Relaxed structures from a DFT study of these cases:
- (cyclopentadienyl)tris(dimethylamido)hafnium adsorbed on a full inhibitor layer of butylphosphonic acid (bound by BuPO3H2 → PC4H10O3* + ½ H2; 5.4 per nm²) on bare W(110)
- the reaction [C4H10O3P]H* + HfCp(NMe2)3 → [C4H10O3P]Hf(C5H5)(NMe2)2* + HNMe2 (HfCp(NMe2)3 = (cyclopentadienyl)tris(dimethylamido)hafnium) at a full inhibitor layer of butylphosphonic acid (bound by BuPO3H2 → PC4H10O3* + ½ H2; 5.4 per nm²) on bare W(110)
- the reaction HfCp(NMe2)3 → C11H22HfN3* + H* (by C-H scission; HfCp(NMe2)3 = (cyclopentadienyl)tris(dimethylamido)hafnium) at a full inhibitor layer of butylphosphonic acid (bound by BuPO3H2 → PC4H10O3* + ½ H2; 5.4 per nm²) on bare W(110)
- the reaction HfCp(NMe2)3 → Hf(C5H5)(NMe2)2* + NMe2* (HfCp(NMe2)3 = (cyclopentadienyl)tris(dimethylamido)hafnium) at a full inhibitor layer of butylphosphonic acid (bound by BuPO3H2 → PC4H10O3* + ½ H2; 5.4 per nm²) on bare W(110)
- (cyclopentadienyl)tris(dimethylamido)hafnium adsorbed on a full inhibitor layer of butylphosphonic acid (bound by BuPO3H2 → PC4H10O3* + ½ H2; 5.4 per nm²), less one molecule per cell, on bare W(110)
- the reaction [C4H10O3P]H* + HfCp(NMe2)3 → [C4H10O3P]Hf(C5H5)(NMe2)2* + HNMe2 (HfCp(NMe2)3 = (cyclopentadienyl)tris(dimethylamido)hafnium) at a full inhibitor layer of butylphosphonic acid (bound by BuPO3H2 → PC4H10O3* + ½ H2; 5.4 per nm²), less one molecule per cell, on bare W(110)
- the reaction HfCp(NMe2)3 → C11H22HfN3* + H* (by C-H scission; HfCp(NMe2)3 = (cyclopentadienyl)tris(dimethylamido)hafnium) at a full inhibitor layer of butylphosphonic acid (bound by BuPO3H2 → PC4H10O3* + ½ H2; 5.4 per nm²), less one molecule per cell, on bare W(110)
- the reaction HfCp(NMe2)3 → Hf(C5H5)(NMe2)2* + NMe2* (HfCp(NMe2)3 = (cyclopentadienyl)tris(dimethylamido)hafnium) at a full inhibitor layer of butylphosphonic acid (bound by BuPO3H2 → PC4H10O3* + ½ H2; 5.4 per nm²), less one molecule per cell, on bare W(110)

They can include metastable forms and reference structures, such as a clean host or a free molecule. Learned potentials proposed many of the starting structures, and made any amorphous part.

A slab (C43H103HfN3O24P8W84), relaxed in r2SCAN+rVV10 with the first 42 atoms held:
266
Lattice="12.9382 0 0 -5.9863 11.47 0 0 0 35" pbc="T T F"
W 3.862 0.273 6
W 11.586 0.819 6
W 6.373 1.365 6
W 1.159 1.912 6
W 8.883 2.458 6
W 3.669 3.004 6
W -1.545 3.55 6
W 6.179 4.096 6
W 0.965 4.643 6
W 8.69 5.189 6
W 3.476 5.735 6
W -1.738 6.281 6
W 5.986 6.827 6
W 0.772 7.374 6
W 8.497 7.92 6
W 3.283 8.466 6
W -1.931 9.012 6
W 5.793 9.558 6
W 0.579 10.104 6
W -4.635 10.651 6
W 3.09 11.197 6
W 0 0 8.235
W 7.724 0.546 8.235
W 2.51 1.092 8.235
W 10.235 1.639 8.235
W 5.021 2.185 8.235
W -0.193 2.731 8.235
W 7.531 3.277 8.235
W 2.317 3.823 8.235
W 10.042 4.37 8.235
W 4.828 4.916 8.235
W -0.386 5.462 8.235
W 7.338 6.008 8.235
W 2.124 6.554 8.235
W -3.09 7.101 8.235
W 4.635 7.647 8.235
W -0.579 8.193 8.235
W 7.145 8.739 8.235
W 1.931 9.285 8.235
W -3.283 9.832 8.235
W 4.441 10.378 8.235
W -0.772 10.924 8.235
W 8.486 7.908 10.449
W -1.929 9.018 10.444
W 3.86 0.282 10.468
W 11.593 0.834 10.473
W 6.378 1.371 10.48
W 1.153 1.905 10.475
W 8.903 2.472 10.471
W 3.668 3.011 10.481
W -1.551 3.525 10.461
W 6.184 4.104 10.478
W 0.969 4.639 10.475
W 8.69 5.18 10.48
W 3.48 5.74 10.472
W -1.727 6.274 10.454
W 5.978 6.82 10.475
W 0.785 7.395 10.464
W 3.277 8.458 10.463
W 5.78 9.557 10.477
W 0.572 10.1 10.456
W -4.645 10.653 10.457
W 3.091 11.201 10.479
W 7.707 0.549 12.597
W 2.334 3.831 12.639
W -0.394 5.446 12.55
W -3.053 7.138 12.612
W -3.306 9.82 12.577
W 4.436 10.364 12.599
W -0.793 10.927 12.649
W 2.529 1.063 12.673
W 10.236 1.64 12.725
W 5.022 2.199 12.684
W -0.193 2.709 12.699
W 7.556 3.275 12.687
W 10.055 4.374 12.7
W 4.847 4.925 12.711
W 7.387 5.993 12.699
W 2.081 6.576 12.659
W 4.607 7.632 12.689
W -0.573 8.19 12.669
W 7.121 8.712 12.658
W 1.94 9.331 12.687
W -5.981 11.468 12.674
O 10 1.36 14.844
O 5.071 2.28 14.848
O -0.036 2.663 14.849
O 7.5 3.169 14.785
O 9.963 4.743 14.822
O 5.024 5.027 14.805
O 7.7 5.986 14.782
O -3.047 7.264 14.769
O -0.431 8.128 14.798
O 7.115 8.749 14.766
O 1.867 9.283 14.806
O -1.024 10.912 14.821
O 6.946 11.302 14.819
O 2.72 0.828 14.88
O 1.7 6.752 14.862
O 4.544 7.499 14.871
O -3.304 9.804 14.859
O 2.355 3.6 15.026
H -3.061 8.834 15.049
H 2.908 2.785 15.098
H 6.289 0.159 15.309
P 9.156 6.004 15.253
P 1.015 8.119 15.285
H 4.626 8.988 15.329
P -2.459 11.086 15.316
H 0.904 5.684 15.362
P 6.538 9.972 15.45
O 7.024 0.811 15.504
P 6.462 2.301 15.464
O 4.951 9.932 15.483
P 0.894 3.481 15.688
P 4.725 6.215 15.694
H 10.155 3.767 15.843
H 12.297 0.902 15.875
O 0.415 4.932 15.893
H 2.657 6.195 15.935
P 10.315 1.622 16.283
O 3.42 5.951 16.537
O 11.739 1.095 16.683
O 10.243 3.127 16.658
H 6.693 5.655 16.813
H 6.455 7.364 16.799
C 9.177 6 17.049
C 5.946 6.42 16.999
H -1.621 9.022 16.988
H 5.909 3.868 17.092
C 1.035 8.095 17.087
C 7.161 9.969 17.149
C -2.367 11.035 17.107
H 1.494 1.771 17.176
C 6.419 2.906 17.163
H 7.816 9.096 17.211
H -5.128 10.846 17.205
H 4.502 0.16 17.344
H 8.269 0.892 17.287
C 1.091 2.78 17.315
H 8.603 5.117 17.349
H -1.763 5.2 17.275
H 3.182 8.176 17.284
H 7.468 3.124 17.4
H 8.607 6.87 17.384
H 0.872 7.058 17.397
H 0.173 8.665 17.432
H 2.378 9.724 17.36
H 2.764 0.089 17.537
C 9.324 0.812 17.534
H 3.596 11.223 17.476
H -1.882 6.909 17.619
H 0.071 2.646 17.685
C -2.401 5.953 17.739
C 2.308 8.687 17.689
C -2.196 9.631 17.691
H -3.171 9.143 17.779
H 2.937 3.73 17.962
H 4.715 2.006 18.131
H 5.498 10.811 18.22
H 6.192 1.056 18.265
C 5.797 2.08 18.28
C 1.908 3.594 18.313
C 6.206 9.992 18.336
H 1.485 4.6 18.389
C 5.435 6.347 18.434
H 5.621 9.068 18.379
H 4.844 5.436 18.576
H 4.745 7.172 18.63
C 9.619 1.386 18.925
H 9.31 2.437 18.949
H -0.551 10.175 18.963
H 10.7 1.39 19.116
C -1.514 9.657 19.059
C -2.582 5.62 19.218
C 2.344 8.623 19.215
H 9.703 4.742 19.296
H 7.243 5.539 19.277
H 7.173 7.285 19.28
C 6.57 6.386 19.45
H 2.902 6.528 19.368
H -1.278 8.631 19.364
H -0.756 4.49 19.454
H -5.327 11.08 19.532
H 2.451 1.978 19.625
C 6.068 2.705 19.646
H 1.19 6.822 19.571
H 3.301 9.039 19.552
H 1.566 9.279 19.621
C 6.992 10.179 19.628
C 1.895 2.922 19.684
H 5.633 3.709 19.661
H -3.112 6.44 19.72
H 7.694 9.346 19.744
H 7.851 0.522 19.787
H 7.148 2.847 19.76
C 2.179 7.226 19.792
H -2.688 11.316 19.825
H 0.864 2.645 19.936
C -1.273 5.329 19.929
H -0.607 6.192 19.879
C 8.913 0.621 20.037
C -2.348 10.327 20.141
H 3.319 11.072 20.077
H -3.232 9.732 20.373
H 3.47 4.15 20.539
H 4.442 1.781 20.745
H 5.952 0.887 20.835
C 5.525 1.892 20.811
C 2.463 3.804 20.786
H 5.482 11.175 20.815
H 1.841 4.691 20.927
C 6.071 6.366 20.887
H 2.299 7.227 20.879
C 6.12 10.29 20.866
H -1.424 5.082 20.982
H 5.469 9.42 20.964
H 5.538 5.437 21.108
H 5.374 7.186 21.073
H -1.779 10.452 21.062
C 9.067 1.285 21.398
H 8.665 2.302 21.389
H -0.024 7.734 21.358
H 6.892 6.456 21.602
H 10.119 1.352 21.686
H 2.517 3.276 21.74
H 5.75 2.371 21.767
H 1.4 9.967 21.758
H 6.719 10.362 21.776
C -0.232 8.489 22.101
H 3.742 8.675 22.077
H 8.543 0.729 22.179
C 0.52 9.672 22.31
H 3.54 6.118 22.512
H 0.232 5.709 22.873
C -1.296 8.473 23.031
H -2.041 7.697 23.131
C 3.621 8.731 23.172
H 3.244 9.731 23.408
C -0.07 10.377 23.38
C 3.343 6.392 23.559
H 4.627 8.652 23.612
N 2.74 7.703 23.683
H -1.171 5.114 23.783
C -1.19 9.634 23.831
H 0.28 11.312 23.792
C -0.096 5.348 23.854
H 0.434 4.401 24.037
H 2.693 5.629 23.99
H 4.311 6.35 24.084
Hf 0.847 8.159 24.325
H -1.847 9.901 24.646
N 0.183 6.323 24.887
N 1.114 9.133 26.096
H -0.177 10.789 26.115
H -1.293 5.608 26.225
C -0.219 5.847 26.192
H 0.324 4.931 26.468
H 2.541 7.621 26.474
C 0.584 10.315 26.733
C 2.14 8.529 26.934
H 1.374 11.057 26.927
H -0.02 6.603 26.952
H 2.983 9.215 27.104
H 0.127 10.076 27.705
H 1.735 8.252 27.919

A slab (C43H103HfN3O24P8W84), relaxed in r2SCAN+rVV10 with the first 42 atoms held:
266
Lattice="12.9382 0 0 -5.9863 11.47 0 0 0 35" pbc="T T F"
W 3.862 0.273 6
W 11.586 0.819 6
W 6.373 1.365 6
W 1.159 1.912 6
W 8.883 2.458 6
W 3.669 3.004 6
W -1.545 3.55 6
W 6.179 4.096 6
W 0.965 4.643 6
W 8.69 5.189 6
W 3.476 5.735 6
W -1.738 6.281 6
W 5.986 6.827 6
W 0.772 7.374 6
W 8.497 7.92 6
W 3.283 8.466 6
W -1.931 9.012 6
W 5.793 9.558 6
W 0.579 10.104 6
W -4.635 10.651 6
W 3.09 11.197 6
W 0 0 8.235
W 7.724 0.546 8.235
W 2.51 1.092 8.235
W 10.235 1.639 8.235
W 5.021 2.185 8.235
W -0.193 2.731 8.235
W 7.531 3.277 8.235
W 2.317 3.823 8.235
W 10.042 4.37 8.235
W 4.828 4.916 8.235
W -0.386 5.462 8.235
W 7.338 6.008 8.235
W 2.124 6.554 8.235
W -3.09 7.101 8.235
W 4.635 7.647 8.235
W -0.579 8.193 8.235
W 7.145 8.739 8.235
W 1.931 9.285 8.235
W -3.283 9.832 8.235
W 4.441 10.378 8.235
W -0.772 10.924 8.235
W -1.725 6.275 10.449
W 8.489 7.914 10.448
W -1.926 9.023 10.443
W 3.857 0.276 10.47
W 11.591 0.833 10.476
W 6.378 1.367 10.481
W 1.148 1.906 10.472
W 8.9 2.468 10.471
W 3.667 3.008 10.476
W -1.555 3.525 10.463
W 6.182 4.102 10.473
W 0.965 4.642 10.471
W 8.687 5.175 10.473
W 3.481 5.74 10.471
W 5.979 6.821 10.477
W 0.788 7.397 10.463
W 3.281 8.458 10.467
W 5.783 9.557 10.48
W 0.576 10.1 10.457
W -4.644 10.655 10.463
W 3.091 11.2 10.483
W -0.395 5.448 12.545
W 7.699 0.549 12.609
W 2.332 3.833 12.628
W -3.055 7.125 12.564
W -3.306 9.81 12.625
W 4.442 10.36 12.609
W 0.006 0.002 12.68
W 2.525 1.062 12.679
W 10.239 1.641 12.727
W 5.021 2.203 12.671
W -0.194 2.713 12.7
W 7.557 3.279 12.682
W 10.051 4.371 12.69
W 4.849 4.926 12.707
W 7.382 5.991 12.682
W 2.082 6.577 12.659
W 4.607 7.628 12.693
W -0.569 8.194 12.666
W 7.127 8.714 12.661
W 1.943 9.33 12.695
W -0.801 10.925 12.66
O 2.719 0.876 14.823
O 10.054 1.377 14.844
O 5.062 2.311 14.836
O 7.503 3.184 14.783
O 5.037 5.022 14.803
O 7.68 6.013 14.819
O -3.02 7.236 14.811
O -0.437 8.129 14.784
O 7.117 8.748 14.775
O 1.87 9.275 14.822
O -3.291 9.801 14.792
O -1.051 10.953 14.795
O 6.944 11.311 14.846
O -0.006 2.663 14.857
O 2.387 3.611 14.921
O 9.965 4.765 14.857
O 1.686 6.745 14.866
O 4.537 7.487 14.894
H 3.007 2.851 15.044
H -3.251 8.195 15.032
P -2.531 11.063 15.249
H 6.233 0.174 15.261
P 9.106 5.953 15.309
P 1.006 8.115 15.286
H 4.609 8.995 15.321
O 7.006 0.809 15.418
P 6.459 2.305 15.438
H 0.915 5.656 15.39
O 4.938 9.942 15.431
P 6.529 9.971 15.449
P 0.968 3.453 15.67
P 4.71 6.194 15.702
H 12.309 0.917 15.92
H 10.117 3.733 15.917
O 0.484 4.892 15.947
H 2.638 6.171 15.921
P 10.317 1.602 16.297
O 3.395 5.894 16.519
O 11.764 1.16 16.725
O 10.15 3.095 16.717
H 6.674 5.65 16.843
H 6.39 7.353 16.887
H -1.615 9.088 16.931
C 5.902 6.388 17.04
C -2.458 11.048 17.044
H 8.259 0.761 17.141
H 1.307 1.646 17.145
H 5.972 3.852 17.104
C 9.2 6.016 17.099
C 0.951 8.071 17.083
C 6.431 2.863 17.153
H -1.817 6.969 17.236
H 7.739 9.058 17.244
C 7.084 9.932 17.176
H 4.377 0.213 17.291
C 1.389 2.729 17.254
H -1.736 5.226 17.302
H 0.66 7.049 17.347
H -5.207 10.804 17.294
H 3.604 11.12 17.336
H 2.451 2.967 17.395
H 7.486 3.017 17.413
H 8.621 6.886 17.427
H 3.087 7.983 17.416
H 0.129 8.717 17.387
H 2.647 0.066 17.46
C 9.299 0.697 17.452
H 8.684 5.129 17.475
C -2.312 6.087 17.647
H 2.372 9.568 17.631
C -2.23 9.658 17.632
H -3.18 9.118 17.696
C 2.217 8.503 17.817
H 4.663 1.992 18.018
H 6.105 0.998 18.194
C 5.738 2.031 18.222
H 5.398 9.053 18.223
H 5.443 10.806 18.243
C 6.067 9.916 18.311
H -0.446 2.916 18.366
C 0.596 3.231 18.457
H 0.603 4.325 18.467
H 4.747 5.353 18.548
C 5.379 6.244 18.468
H 4.729 7.084 18.729
C 9.488 1.189 18.89
H 9.142 2.225 18.961
C -1.579 9.708 19.013
H -0.671 10.322 18.956
H 10.555 1.215 19.151
H 7.094 5.232 19.244
C -2.283 6.136 19.174
H 2.618 6.137 19.264
H 7.223 6.971 19.312
C 2.117 8.253 19.321
H -1.246 8.706 19.298
H 0.893 6.455 19.371
H 10.729 3.997 19.487
C 6.525 6.141 19.466
H -1.25 6.322 19.486
H -2.867 6.996 19.53
H 7.696 0.24 19.608
C 5.946 2.607 19.619
H 5.523 3.615 19.646
H 9.11 4.67 19.636
H 1.207 1.612 19.739
C 1.872 6.799 19.711
H 1.314 8.878 19.728
H 7.378 8.993 19.749
C 6.773 9.902 19.662
H -5.453 10.735 19.693
C 1.199 2.71 19.756
H 7.021 2.726 19.799
H 2.25 3.023 19.807
C 10.164 4.86 19.846
H 3.043 8.598 19.795
H -2.92 11.223 19.806
C 8.745 0.333 19.909
H 3.167 10.788 19.888
C -2.505 10.252 20.091
H -3.343 9.569 20.254
H 4.242 1.68 20.586
H 5.732 0.754 20.74
C 5.322 1.768 20.723
H 1.9 6.677 20.796
H 5.051 9.236 20.805
C 5.824 10.009 20.845
H 5.319 10.976 20.847
H 10.276 4.913 20.932
C 6.068 6.122 20.916
H -0.577 2.861 20.995
C 0.461 3.204 20.99
H 0.447 4.298 21.017
H -1.988 10.376 21.042
H 5.345 5.321 21.096
H 5.583 7.062 21.186
H -0.407 7.462 21.233
C 8.831 0.901 21.319
H 8.384 1.897 21.37
H 9.87 0.994 21.645
H 6.908 5.972 21.599
H 5.497 2.212 21.706
H 1.217 9.522 21.789
H 6.351 9.904 21.795
H 0.935 2.855 21.909
H 8.312 0.268 22.043
H 3.545 7.778 22.036
C -0.551 8.183 22.024
H 2.946 5.308 22.263
C 0.309 9.272 22.318
H -0.891 5.361 22.784
H -2.431 7.499 22.999
C -1.615 8.204 22.953
C 3.331 7.825 23.115
C 2.706 5.528 23.317
H 3.057 8.857 23.354
C -0.221 9.956 23.433
N 2.287 6.9 23.507
H 1.919 4.843 23.634
H 4.274 7.609 23.641
H -0.614 3.984 23.85
C -1.034 5 23.806
C -1.408 9.293 23.83
H 3.614 5.304 23.9
H 0.214 10.823 23.909
H -2.118 4.911 23.984
Hf 0.507 7.616 24.22
H -2.047 9.567 24.657
N -0.397 5.877 24.767
N 1.034 8.48 25.995
C -0.568 5.38 26.116
H -0.127 4.379 26.231
H 2.566 7.04 26.172
H -0.329 10.066 26.223
H -1.633 5.295 26.385
C 2.16 7.899 26.711
C 0.526 9.62 26.727
H -0.092 6.049 26.834
H 2.972 8.63 26.844
H 1.296 10.398 26.848
H 1.863 7.56 27.714
H 0.205 9.332 27.739

A slab (C32H80O24P8W84), relaxed in r2SCAN+rVV10 with the first 42 atoms held:
228
Lattice="12.9382 0 0 -5.9863 11.47 0 0 0 30" pbc="T T F"
W 3.862 0.273 6
W 11.586 0.819 6
W 6.373 1.365 6
W 1.159 1.912 6
W 8.883 2.458 6
W 3.669 3.004 6
W -1.545 3.55 6
W 6.179 4.096 6
W 0.965 4.643 6
W 8.69 5.189 6
W 3.476 5.735 6
W -1.738 6.281 6
W 5.986 6.827 6
W 0.772 7.374 6
W 8.497 7.92 6
W 3.283 8.466 6
W -1.931 9.012 6
W 5.793 9.558 6
W 0.579 10.104 6
W -4.635 10.651 6
W 3.09 11.197 6
W 0 0 8.235
W 7.724 0.546 8.235
W 2.51 1.092 8.235
W 10.235 1.639 8.235
W 5.021 2.185 8.235
W -0.193 2.731 8.235
W 7.531 3.277 8.235
W 2.317 3.823 8.235
W 10.042 4.37 8.235
W 4.828 4.916 8.235
W -0.386 5.462 8.235
W 7.338 6.008 8.235
W 2.124 6.554 8.235
W -3.09 7.101 8.235
W 4.635 7.647 8.235
W -0.579 8.193 8.235
W 7.145 8.739 8.235
W 1.931 9.285 8.235
W -3.283 9.832 8.235
W 4.441 10.378 8.235
W -0.772 10.924 8.235
W -1.725 6.275 10.449
W 8.489 7.914 10.449
W -1.926 9.023 10.444
W 3.856 0.276 10.471
W 11.591 0.833 10.475
W 6.377 1.367 10.481
W 1.149 1.906 10.474
W 8.9 2.468 10.47
W 3.666 3.008 10.476
W -1.554 3.525 10.462
W 6.182 4.103 10.472
W 0.965 4.642 10.472
W 8.688 5.176 10.473
W 3.48 5.74 10.471
W 5.979 6.821 10.476
W 0.788 7.397 10.464
W 3.28 8.458 10.467
W 5.783 9.557 10.48
W 0.575 10.1 10.458
W -4.644 10.655 10.464
W 3.091 11.2 10.482
W -0.395 5.448 12.546
W 7.698 0.549 12.609
W 2.331 3.833 12.63
W -3.055 7.124 12.566
W -3.306 9.81 12.627
W 4.442 10.36 12.608
W 0.007 0.002 12.68
W 2.525 1.062 12.682
W 10.239 1.642 12.721
W 5.02 2.203 12.671
W -0.195 2.712 12.701
W 7.558 3.28 12.677
W 10.051 4.371 12.69
W 4.849 4.926 12.707
W 7.381 5.991 12.681
W 2.081 6.578 12.66
W 4.607 7.628 12.691
W -0.57 8.194 12.669
W 7.127 8.714 12.66
W 1.942 9.332 12.696
W -0.803 10.926 12.661
O 2.722 0.874 14.836
O 10.05 1.366 14.833
O 5.067 2.312 14.831
O 7.51 3.187 14.776
O 5.038 5.021 14.802
O 7.676 6.011 14.818
O -3.022 7.232 14.818
O -0.437 8.131 14.789
O 7.118 8.745 14.773
O 1.871 9.276 14.826
O -3.29 9.799 14.794
O -1.051 10.952 14.799
O 6.945 11.307 14.842
O -0.012 2.666 14.861
O 2.381 3.609 14.929
O 9.962 4.762 14.857
O 1.683 6.748 14.866
O 4.54 7.488 14.889
H 2.99 2.839 15.049
H -3.257 8.19 15.035
H 6.233 0.174 15.254
P 9.101 5.948 15.311
P 1.005 8.118 15.293
H 4.613 8.99 15.32
P -2.529 11.059 15.257
O 7.009 0.808 15.403
P 6.466 2.306 15.429
H 0.91 5.661 15.39
O 4.942 9.937 15.437
P 6.532 9.968 15.449
P 0.959 3.459 15.675
P 4.709 6.194 15.699
H 12.306 0.912 15.91
H 10.11 3.723 15.911
O 0.475 4.898 15.947
H 2.635 6.181 15.906
P 10.31 1.59 16.286
O 3.389 5.901 16.509
O 11.757 1.149 16.714
O 10.14 3.082 16.708
H 6.666 5.652 16.86
H 6.377 7.355 16.901
H -1.634 9.05 16.892
C 5.891 6.389 17.045
H 8.254 0.736 17.119
H 1.342 1.658 17.141
C 6.437 2.86 17.143
H 5.99 3.854 17.093
C 9.183 6 17.102
C 0.95 8.067 17.092
C -2.448 11.019 17.055
H 7.749 9.057 17.238
C 7.095 9.931 17.171
H 4.398 0.168 17.307
C 1.373 2.742 17.263
H -1.754 5.212 17.328
H -1.836 6.955 17.276
H -5.195 10.804 17.281
H 3.607 11.105 17.32
C 9.294 0.679 17.435
H 2.419 3.026 17.433
H 7.491 2.999 17.414
H 8.598 6.865 17.432
H 0.678 7.039 17.352
H 3.086 8.038 17.41
H 0.114 8.694 17.391
H 2.666 0.04 17.487
H 8.666 5.108 17.465
C -2.23 9.613 17.614
C -2.337 6.069 17.671
H -3.186 9.085 17.681
H 2.328 9.593 17.677
C 2.205 8.52 17.835
H 4.65 1.994 17.965
H 6.086 0.997 18.173
C 5.72 2.03 18.195
H 5.424 9.053 18.245
H 5.456 10.807 18.24
H -0.51 2.879 18.301
C 6.087 9.923 18.314
C 0.526 3.189 18.453
H 0.53 4.281 18.517
H 4.718 5.34 18.526
C 5.334 6.243 18.459
H 4.656 7.07 18.69
C 9.471 1.174 18.872
H 9.119 2.207 18.941
H -0.654 10.24 18.937
C -1.555 9.615 18.986
H 10.536 1.206 19.138
H 2.521 6.094 19.099
C -2.342 6.104 19.2
H -1.208 8.605 19.222
H 7.047 5.283 19.313
C 2.144 8.222 19.336
H 7.118 7.026 19.376
H 10.687 3.963 19.482
C 6.441 6.175 19.502
H -1.322 6.302 19.547
H 0.842 6.484 19.453
H -2.95 6.949 19.547
H 7.681 0.214 19.575
H 1.143 1.507 19.639
C 5.899 2.6 19.597
H 5.485 3.611 19.618
H 9.058 4.613 19.604
C 1.07 2.597 19.748
C 1.874 6.759 19.676
C 6.807 9.934 19.658
H -5.407 10.756 19.658
H 6.969 2.706 19.807
C 10.105 4.813 19.841
H 3.099 8.525 19.782
H 1.38 8.852 19.807
H 7.4 9.019 19.764
C 8.729 0.312 19.884
H 2.095 2.958 19.9
H 3.155 10.77 19.865
H -2.866 11.095 19.892
C -2.463 10.102 20.105
H -3.308 9.424 20.235
H 4.162 1.671 20.498
H 5.648 0.746 20.696
C 5.237 1.758 20.676
H 2.038 6.564 20.738
C 5.873 10.089 20.847
H 5.361 11.052 20.808
H -0.791 2.528 20.856
H 10.193 4.85 20.929
C 5.909 6.145 20.927
H 5.105 9.311 20.855
C 0.218 2.934 20.962
H 0.124 4.016 21.085
H 5.227 5.303 21.076
H -1.932 10.16 21.058
H 5.352 7.057 21.156
C 8.8 0.876 21.297
H 8.344 1.868 21.349
H 9.836 0.98 21.628
H 5.376 2.195 21.666
H 6.716 6.054 21.657
H 6.414 10.035 21.794
H 0.648 2.526 21.88
H 8.286 0.234 22.014
